Relaxed structures from a DFT study of SiH2 adsorbed on bare CoSi2(111), ending in a Si-Co-Si trilayer

They can include metastable forms and reference structures, such as a clean host or a free molecule. Learned potentials proposed many of the starting structures, and made any amorphous part.

A slab (Co27H2Si55), relaxed in r2SCAN+rVV10 with the first 27 atoms held:
84
Lattice="11.2586 0 0 -5.6293 9.7502 0 0 0 25" pbc="T T F"
Si 0 0 5
Si 3.753 0 5
Si 7.506 0 5
Si -1.876 3.25 5
Si 1.876 3.25 5
Si 5.629 3.25 5
Si -3.753 6.5 5
Si 0 6.5 5
Si 3.753 6.5 5
Co 0 2.167 5.766
Co 3.753 2.167 5.766
Co 7.506 2.167 5.766
Co -1.876 5.417 5.766
Co 1.876 5.417 5.766
Co 5.629 5.417 5.766
Co -3.753 8.667 5.766
Co 0 8.667 5.766
Co 3.753 8.667 5.766
Si 1.876 1.083 6.532
Si 5.629 1.083 6.532
Si 9.382 1.083 6.532
Si 0 4.333 6.532
Si 3.753 4.333 6.532
Si 7.506 4.333 6.532
Si -1.876 7.583 6.532
Si 1.876 7.583 6.532
Si 5.629 7.583 6.532
Si 0.013 2.16 8.04
Si 3.753 2.163 8.037
Si 7.501 2.161 8.046
Si -1.876 5.422 8.047
Si 1.882 5.414 8.04
Si 5.628 5.418 8.037
Si -3.751 8.668 8.034
Si -0.002 8.668 8.036
Si 3.757 8.664 8.042
Co 1.885 1.077 8.846
Co 9.392 1.081 8.835
Co 0.007 4.328 8.838
Co 3.756 4.331 8.842
Co 7.5 4.335 8.84
Co 1.874 7.583 8.849
Co 5.636 7.583 8.845
Co 5.625 1.076 8.856
Co -1.875 7.591 8.854
Si 7.512 0.002 9.618
Si -1.877 3.249 9.618
Si 1.882 3.243 9.638
Si 5.63 3.244 9.643
Si -3.749 6.499 9.638
Si 0 6.494 9.614
Si 3.76 6.496 9.626
Si -5.622 9.748 9.644
Si 3.753 0.002 9.662
Si 1.88 1.075 11.133
Si 9.397 1.079 11.127
Si 0.008 4.325 11.131
Si 3.758 4.334 11.132
Si 7.502 4.334 11.133
Si -1.871 7.603 11.144
Si 1.904 7.571 11.14
Si 5.625 7.579 11.133
Si 5.612 1.063 11.153
Co 0.009 0.001 11.948
Co 7.516 0.002 11.905
Co -1.873 3.243 11.908
Co 1.873 3.237 11.938
Co 5.633 3.239 11.944
Co -3.747 6.511 11.937
Co 0.001 6.502 11.9
Co 3.76 6.495 11.926
Co 3.717 0.017 12.031
Si -1.882 5.394 12.539
Si -0.014 2.172 12.593
Si 3.749 2.212 12.579
Si 7.518 2.175 12.564
Si 1.882 5.406 12.571
Si 5.634 5.41 12.592
Si -3.793 8.661 12.623
Si 0.073 8.653 12.607
Si 3.759 8.668 12.577
Si -1.609 9.178 14.192
H -2.012 7.897 14.829
H 4.268 0.421 15.27

A slab (Co27H2Si55), relaxed in r2SCAN+rVV10 with the first 27 atoms held:
84
Lattice="11.2586 0 0 -5.6293 9.7502 0 0 0 25" pbc="T T F"
Si 0 0 5
Si 3.753 0 5
Si 7.506 0 5
Si -1.876 3.25 5
Si 1.876 3.25 5
Si 5.629 3.25 5
Si -3.753 6.5 5
Si 0 6.5 5
Si 3.753 6.5 5
Co 0 2.167 5.766
Co 3.753 2.167 5.766
Co 7.506 2.167 5.766
Co -1.876 5.417 5.766
Co 1.876 5.417 5.766
Co 5.629 5.417 5.766
Co -3.753 8.667 5.766
Co 0 8.667 5.766
Co 3.753 8.667 5.766
Si 1.876 1.083 6.532
Si 5.629 1.083 6.532
Si 9.382 1.083 6.532
Si 0 4.333 6.532
Si 3.753 4.333 6.532
Si 7.506 4.333 6.532
Si -1.876 7.583 6.532
Si 1.876 7.583 6.532
Si 5.629 7.583 6.532
Si 0.012 2.164 8.047
Si 3.76 2.163 8.034
Si 7.501 2.157 8.04
Si -1.87 5.422 8.046
Si 1.887 5.417 8.037
Si 5.633 5.413 8.041
Si -3.743 8.667 8.035
Si 0.004 8.668 8.036
Si 3.756 8.663 8.04
Co 5.628 1.079 8.846
Co 9.383 1.079 8.838
Co 0.014 4.337 8.84
Co 3.759 4.327 8.845
Co 7.508 4.325 8.834
Co 1.881 7.581 8.842
Co 5.639 7.585 8.849
Co 1.891 1.078 8.855
Co -1.872 7.59 8.857
Si 0.003 0.002 9.614
Si 1.882 3.246 9.64
Si 5.633 3.244 9.644
Si -1.869 3.251 9.618
Si -3.746 6.492 9.617
Si 0.003 6.502 9.643
Si 3.753 6.495 9.626
Si 1.876 9.748 9.637
Si -1.866 9.749 9.664
Si 1.907 1.068 11.145
Si 5.636 1.083 11.133
Si 9.387 1.08 11.131
Si 0.019 4.335 11.134
Si 3.768 4.338 11.132
Si 7.511 4.322 11.126
Si 1.891 7.578 11.132
Si 5.621 7.565 11.14
Si -1.869 7.608 11.154
Co 7.51 0.008 11.937
Co -1.871 3.25 11.908
Co 1.898 3.238 11.94
Co 5.64 3.24 11.948
Co -3.743 6.488 11.903
Co 0.003 6.502 11.944
Co 3.759 6.496 11.927
Co -5.615 9.747 11.901
Co 3.798 0.023 12.033
Si -0.009 2.184 12.541
Si 3.78 2.204 12.624
Si 7.526 2.175 12.591
Si -1.866 5.402 12.563
Si 1.876 5.416 12.594
Si 5.636 5.41 12.576
Si -3.791 8.608 12.608
Si 0.051 8.647 12.579
Si 3.749 8.666 12.573
Si 3.135 0.049 14.194
H 2.23 1.039 14.834
H -1.761 9.083 15.27

A slab (Co27H2Si55), relaxed in r2SCAN+rVV10 with the first 27 atoms held:
84
Lattice="11.2586 0 0 -5.6293 9.7502 0 0 0 25" pbc="T T F"
Si 0 0 5
Si 3.753 0 5
Si 7.506 0 5
Si -1.876 3.25 5
Si 1.876 3.25 5
Si 5.629 3.25 5
Si -3.753 6.5 5
Si 0 6.5 5
Si 3.753 6.5 5
Co 0 2.167 5.766
Co 3.753 2.167 5.766
Co 7.506 2.167 5.766
Co -1.876 5.417 5.766
Co 1.876 5.417 5.766
Co 5.629 5.417 5.766
Co -3.753 8.667 5.766
Co 0 8.667 5.766
Co 3.753 8.667 5.766
Si 1.876 1.083 6.532
Si 5.629 1.083 6.532
Si 9.382 1.083 6.532
Si 0 4.333 6.532
Si 3.753 4.333 6.532
Si 7.506 4.333 6.532
Si -1.876 7.583 6.532
Si 1.876 7.583 6.532
Si 5.629 7.583 6.532
Si -0.016 2.166 8.045
Si 3.771 2.166 8.043
Si 7.514 2.174 8.03
Si -1.882 5.402 8.032
Si 1.875 5.423 8.046
Si 5.638 5.41 8.04
Si -3.751 8.654 8.037
Si 0.004 8.663 8.03
Si 3.751 8.668 8.039
Co 1.873 1.084 8.832
Co 5.659 1.087 8.845
Co -0.004 4.335 8.84
Co 7.509 4.328 8.847
Co -1.876 7.559 8.827
Co 9.369 1.079 8.852
Co 3.761 4.331 8.859
Co 1.877 7.592 8.864
Co 5.632 7.578 8.854
Si -0.001 0.003 9.606
Si 1.874 3.246 9.598
Si 5.638 3.248 9.646
Si 9.382 3.247 9.647
Si 0.003 6.494 9.645
Si 3.751 6.501 9.644
Si 7.507 6.492 9.633
Si -1.866 9.743 9.552
Si 1.886 9.749 9.678
Si 1.946 1.044 11.127
Si 5.663 1.09 11.126
Si 9.373 1.069 11.144
Si 0.005 4.332 11.128
Si 7.501 4.34 11.139
Si -1.892 7.542 11.101
Si 1.885 7.581 11.145
Si 5.628 7.563 11.142
Si 3.772 4.351 11.154
Co -1.761 9.682 11.839
Co 0.03 0.002 11.888
Co 1.893 3.226 11.88
Co -3.749 6.515 11.946
Co -1.875 3.25 11.951
Co 5.618 3.227 11.957
Co 0 6.495 11.955
Co 3.75 6.506 11.96
Co 7.518 0.006 12.061
Si -0.003 2.175 12.523
Si 7.522 2.214 12.593
Si -1.872 5.408 12.594
Si 1.867 5.392 12.551
Si 5.641 5.408 12.592
Si 0.015 8.607 12.589
Si 3.808 8.672 12.56
Si 3.733 2.174 12.674
Si -3.768 8.671 12.665
H 1.234 9.395 13.477
Si 3.407 0.193 13.969
H -1.603 9.583 15.277

A slab (Co27H2Si55), relaxed in rev-vdW-DF2 with the first 27 atoms held:
84
Lattice="11.3464 0 0 -5.6732 9.8263 0 0 0 25.195" pbc="T T F"
Si 0 0 5.039
Si 3.782 0 5.039
Si 7.564 0 5.039
Si -1.891 3.275 5.039
Si 1.891 3.275 5.039
Si 5.673 3.275 5.039
Si -3.782 6.551 5.039
Si 0 6.551 5.039
Si 3.782 6.551 5.039
Co 0 2.184 5.811
Co 3.782 2.184 5.811
Co 7.565 2.184 5.811
Co -1.891 5.459 5.811
Co 1.891 5.459 5.811
Co 5.673 5.459 5.811
Co -3.782 8.735 5.811
Co 0 8.735 5.811
Co 3.782 8.735 5.811
Si 1.891 1.091 6.583
Si 5.673 1.091 6.583
Si 9.455 1.091 6.583
Si 0 4.367 6.583
Si 3.782 4.367 6.583
Si 7.564 4.367 6.583
Si -1.891 7.642 6.583
Si 1.891 7.642 6.583
Si 5.673 7.642 6.583
Si 0.012 2.182 8.109
Si 3.789 2.181 8.095
Si 7.557 2.174 8.1
Si -1.884 5.465 8.108
Si 1.9 5.46 8.098
Si 5.676 5.453 8.102
Si -3.772 8.735 8.099
Si 0.004 8.736 8.097
Si 3.782 8.733 8.102
Co 1.906 1.087 8.929
Co 5.67 1.087 8.918
Co 9.453 1.091 8.908
Co 0.014 4.371 8.915
Co 3.786 4.361 8.917
Co 7.567 4.355 8.904
Co 1.893 7.641 8.915
Co 5.681 7.643 8.919
Co -1.885 7.651 8.932
Si 0.001 0.003 9.692
Si -1.882 3.277 9.71
Si 1.897 3.271 9.734
Si 5.676 3.269 9.73
Si -3.776 6.541 9.694
Si 3.779 6.545 9.713
Si 0.003 6.552 9.736
Si 1.89 9.824 9.727
Si 3.793 0 9.754
Si 1.926 1.075 11.244
Si 5.682 1.092 11.226
Si 9.459 1.09 11.22
Si 0.022 4.37 11.229
Si 3.796 4.373 11.223
Si 7.572 4.355 11.216
Si 1.906 7.638 11.225
Si 5.656 7.62 11.226
Si -1.882 7.675 11.253
Co 7.57 0.01 12.045
Co -1.883 3.275 12.019
Co -3.773 6.54 11.992
Co 3.785 6.545 12.035
Co -5.661 9.822 11.991
Co 1.912 3.263 12.053
Co 5.687 3.266 12.051
Co 0.002 6.555 12.055
Co 3.839 0.033 12.152
Si -0.007 2.197 12.68
Si 7.587 2.194 12.728
Si -1.883 5.445 12.696
Si 1.889 5.456 12.736
Si 5.679 5.453 12.706
Si -3.837 8.672 12.722
Si 0.056 8.715 12.721
Si 3.78 8.735 12.705
Si 3.81 2.233 12.754
Si -2.5 9.787 14.322
H 2.335 0.989 15.016
H -1.793 8.98 15.366

A slab (Co27H2Si55), relaxed in vdW-DF2 with the first 27 atoms held:
84
Lattice="11.6053 0 0 -5.8027 10.0505 0 0 0 25.77" pbc="T T F"
Si 0 0 5.154
Si 3.869 0 5.154
Si 7.737 0 5.154
Si -1.934 3.35 5.154
Si 1.934 3.35 5.154
Si 5.802 3.35 5.154
Si -3.869 6.7 5.154
Si 0 6.7 5.154
Si 3.869 6.7 5.154
Co 0 2.234 5.944
Co 3.869 2.234 5.944
Co 7.737 2.234 5.944
Co -1.934 5.584 5.944
Co 1.934 5.584 5.944
Co 5.802 5.584 5.944
Co -3.869 8.934 5.944
Co 0 8.934 5.944
Co 3.869 8.934 5.944
Si 1.934 1.116 6.733
Si 5.802 1.116 6.733
Si 9.671 1.116 6.733
Si 0 4.466 6.733
Si 3.869 4.466 6.733
Si 7.737 4.466 6.733
Si -1.934 7.817 6.733
Si 1.934 7.817 6.733
Si 5.802 7.817 6.733
Si 0.018 2.231 8.292
Si 3.88 2.231 8.272
Si 7.723 2.22 8.276
Si -1.923 5.594 8.292
Si 1.947 5.586 8.276
Si 5.809 5.572 8.281
Si -3.858 8.935 8.281
Si 0.008 8.938 8.273
Si 3.866 8.938 8.282
Co 1.957 1.111 9.149
Co 5.798 1.109 9.127
Co 9.663 1.124 9.11
Co 7.744 4.449 9.11
Co 0.019 4.472 9.124
Co 3.874 4.46 9.124
Co -1.924 7.832 9.15
Co 1.936 7.817 9.123
Co 5.808 7.814 9.12
Si 11.601 0.003 9.899
Si 3.862 6.691 9.944
Si 7.741 6.687 9.901
Si 3.884 0.003 10.018
Si 7.739 0 9.967
Si 1.941 3.347 9.981
Si 5.809 3.343 9.968
Si -1.92 3.353 9.951
Si 0.006 6.7 9.979
Si 1.997 1.09 11.532
Si 5.82 1.116 11.49
Si 9.68 1.119 11.481
Si 0.031 4.474 11.499
Si 3.889 4.47 11.488
Si 7.754 4.456 11.481
Si 1.957 7.816 11.488
Si 5.77 7.786 11.484
Si -1.917 7.87 11.533
Co -3.856 6.702 12.237
Co -5.787 10.045 12.236
Co 7.749 0.015 12.332
Co 1.957 3.337 12.348
Co 5.83 3.339 12.333
Co -1.917 3.351 12.308
Co 0.007 6.713 12.345
Co 3.868 6.69 12.311
Co 3.963 0.049 12.501
Si -0.004 2.248 13.001
Si 7.775 2.251 13.049
Si -1.921 5.567 13
Si 5.812 5.579 13.013
Si -3.947 8.88 13.017
Si 3.872 8.936 13.013
Si 3.897 2.311 13.066
Si 1.927 5.577 13.062
Si 0.082 8.912 13.062
Si -2.521 9.718 14.694
H 2.664 0.704 15.561
H -1.927 8.676 15.573

A slab (Co27H2Si55), relaxed in RPBE with the first 27 atoms held:
84
Lattice="11.4353 0 0 -5.7177 9.9033 0 0 0 25.3925" pbc="T T F"
Si 0 0 5.079
Si 3.812 0 5.079
Si 7.624 0 5.079
Si -1.905 3.301 5.079
Si 1.905 3.301 5.079
Si 5.717 3.301 5.079
Si -3.812 6.602 5.079
Si 0 6.602 5.079
Si 3.812 6.602 5.079
Co 0 2.201 5.856
Co 3.812 2.201 5.856
Co 7.624 2.201 5.856
Co -1.906 5.502 5.856
Co 1.905 5.502 5.856
Co 5.717 5.502 5.856
Co -3.812 8.803 5.856
Co 0 8.803 5.856
Co 3.812 8.803 5.856
Si 1.905 1.1 6.635
Si 5.717 1.1 6.635
Si 9.529 1.1 6.635
Si 0 4.401 6.635
Si 3.812 4.401 6.635
Si 7.624 4.401 6.635
Si -1.906 7.702 6.635
Si 1.905 7.702 6.635
Si 5.717 7.702 6.635
Si 0.012 2.198 8.173
Si 3.819 2.198 8.157
Si 7.616 2.191 8.165
Si -1.9 5.508 8.172
Si 1.916 5.502 8.161
Si 5.719 5.498 8.166
Si -3.803 8.804 8.161
Si 0.003 8.805 8.161
Si 3.813 8.8 8.165
Co 1.922 1.095 8.997
Co 5.715 1.096 8.987
Co 9.528 1.097 8.977
Co 0.015 4.405 8.981
Co 3.816 4.394 8.986
Co 7.624 4.392 8.973
Co -1.902 7.711 9
Co 1.909 7.7 8.983
Co 5.726 7.704 8.989
Si 0.003 0.003 9.765
Si 3.823 0 9.826
Si -1.898 3.302 9.771
Si 1.911 3.297 9.802
Si 5.721 3.295 9.804
Si -3.806 6.593 9.769
Si 0.003 6.604 9.801
Si 3.81 6.596 9.783
Si 1.904 9.901 9.795
Si 1.942 1.083 11.327
Si 5.724 1.102 11.313
Si 9.534 1.096 11.307
Si 0.022 4.404 11.312
Si 3.826 4.407 11.31
Si 7.626 4.392 11.303
Si -1.898 7.734 11.337
Si 1.92 7.698 11.309
Si 5.703 7.682 11.315
Co 7.628 0.009 12.131
Co -1.901 3.302 12.095
Co 1.928 3.288 12.139
Co 5.727 3.292 12.145
Co -3.803 6.596 12.089
Co 0.002 6.605 12.138
Co 3.814 6.597 12.121
Co -5.701 9.899 12.086
Co 3.865 0.029 12.24
Si -0.011 2.217 12.736
Si 3.838 2.24 12.837
Si 7.645 2.211 12.791
Si -1.898 5.487 12.758
Si 1.903 5.5 12.8
Si 5.725 5.496 12.778
Si -3.852 8.746 12.812
Si 0.052 8.784 12.786
Si 3.809 8.804 12.773
Si 3.168 0.024 14.425
H 2.28 1.031 15.091
H -1.826 9.181 15.505
